Relaxed structures: Cmcm ZrSi2(010) on I4/mmm Sr4As2O(001)

9 cells of ZrSi2(010) on 5 of Sr4As2O(001), with [100] along [2-10]; the film is strained by −1.6% and −2.1% in the plane and +1.6% along its normal. The learned potential PET-MAD placed the film on the substrate, for up to three pairs of terminations. DFT then relaxed up to 6 Å on each side of the interface, with the rest of the substrate held and the rest of the film rigid, and the same atoms of each slab alone.

The strained slab of Cmcm ZrSi2(010) alone (72 Si and 36 Zr atoms), relaxed in r2SCAN+rVV10:
108
Lattice="4.8388 9.6777 0 -9.6777 4.8388 0 0 0 25.92" pbc="T T F"
Si -0.83 1.619 6.613
Si -4.05 3.229 6.611
Si -1.636 4.035 6.626
Si -7.281 4.844 6.606
Si 0.785 4.843 6.61
Si -4.859 5.652 6.62
Si -2.441 6.457 6.61
Si -8.086 7.264 6.623
Si -0.022 7.262 6.619
Si -5.667 8.07 6.611
Si 2.4 8.069 6.607
Si -3.246 8.878 6.626
Si -0.831 9.684 6.61
Si -6.474 10.489 6.623
Si 1.594 10.493 6.623
Si -4.052 11.294 6.613
Si -1.636 12.098 6.623
Si -4.861 13.715 6.622
Zr -2.441 2.424 8.884
Zr -5.667 4.037 8.877
Zr -0.828 5.65 8.88
Zr -8.893 5.65 8.88
Zr -4.054 7.263 8.881
Zr -7.28 8.876 8.881
Zr 0.785 8.876 8.877
Zr -2.441 10.489 8.884
Zr -5.667 12.102 8.881
Si -0.022 3.231 9.598
Si -3.248 4.844 9.598
Si -6.474 6.457 9.598
Si 1.591 6.457 9.598
Si -1.634 8.069 9.598
Si -4.861 9.683 9.598
Si 3.204 9.682 9.598
Si -0.022 11.296 9.598
Si -3.247 12.909 9.598
Si -1.635 4.037 11.171
Si -4.86 5.65 11.171
Si -8.086 7.263 11.171
Si -0.022 7.263 11.171
Si -3.247 8.876 11.171
Si -6.473 10.489 11.171
Si 1.591 10.489 11.171
Si -1.635 12.102 11.171
Si -4.86 13.715 11.171
Zr -0.828 1.618 12.004
Zr -4.054 3.231 12.004
Zr -7.28 4.844 12.004
Zr 0.785 4.844 12.004
Zr -2.441 6.457 12.004
Zr -5.667 8.069 12.004
Zr 2.398 8.07 12.004
Zr -0.828 9.682 12.004
Zr -4.054 11.295 12.004
Si -2.441 2.424 14.16
Si -0.021 3.23 14.162
Si -5.667 4.037 14.16
Si -3.247 4.843 14.162
Si -8.893 5.649 14.16
Si -0.828 5.649 14.16
Si -6.473 6.456 14.162
Si 1.592 6.456 14.162
Si -4.054 7.262 14.16
Si -1.634 8.069 14.162
Si -7.28 8.875 14.16
Si 0.785 8.875 14.16
Si -4.86 9.682 14.162
Si 3.205 9.682 14.162
Si -2.441 10.488 14.16
Si -0.021 11.295 14.162
Si -5.667 12.101 14.16
Si -3.247 12.908 14.162
Zr -1.637 4.035 16.289
Zr -4.862 5.648 16.289
Zr -8.088 7.261 16.289
Zr -0.024 7.261 16.289
Zr -3.25 8.874 16.289
Zr -6.475 10.487 16.289
Zr 1.589 10.487 16.289
Zr -1.637 12.1 16.289
Zr -4.862 13.713 16.289
Si -0.83 1.616 17.226
Si -4.056 3.229 17.226
Si -7.282 4.842 17.226
Si 0.783 4.842 17.226
Si -2.443 6.455 17.226
Si -5.669 8.068 17.226
Si 2.396 8.068 17.226
Si -0.83 9.681 17.226
Si -4.056 11.293 17.226
Si -2.445 2.421 18.922
Si -5.671 4.034 18.922
Si -8.897 5.647 18.922
Si -0.832 5.647 18.922
Si -4.058 7.26 18.922
Si -7.284 8.873 18.922
Si 0.781 8.873 18.922
Si -2.445 10.486 18.922
Si -5.671 12.099 18.922
Zr -0.026 3.23 19.281
Zr -3.252 4.843 19.281
Zr -6.478 6.456 19.281
Zr 1.587 6.456 19.281
Zr -1.639 8.069 19.281
Zr -4.865 9.682 19.281
Zr 3.2 9.682 19.281
Zr -0.026 11.295 19.281
Zr -3.252 12.908 19.281
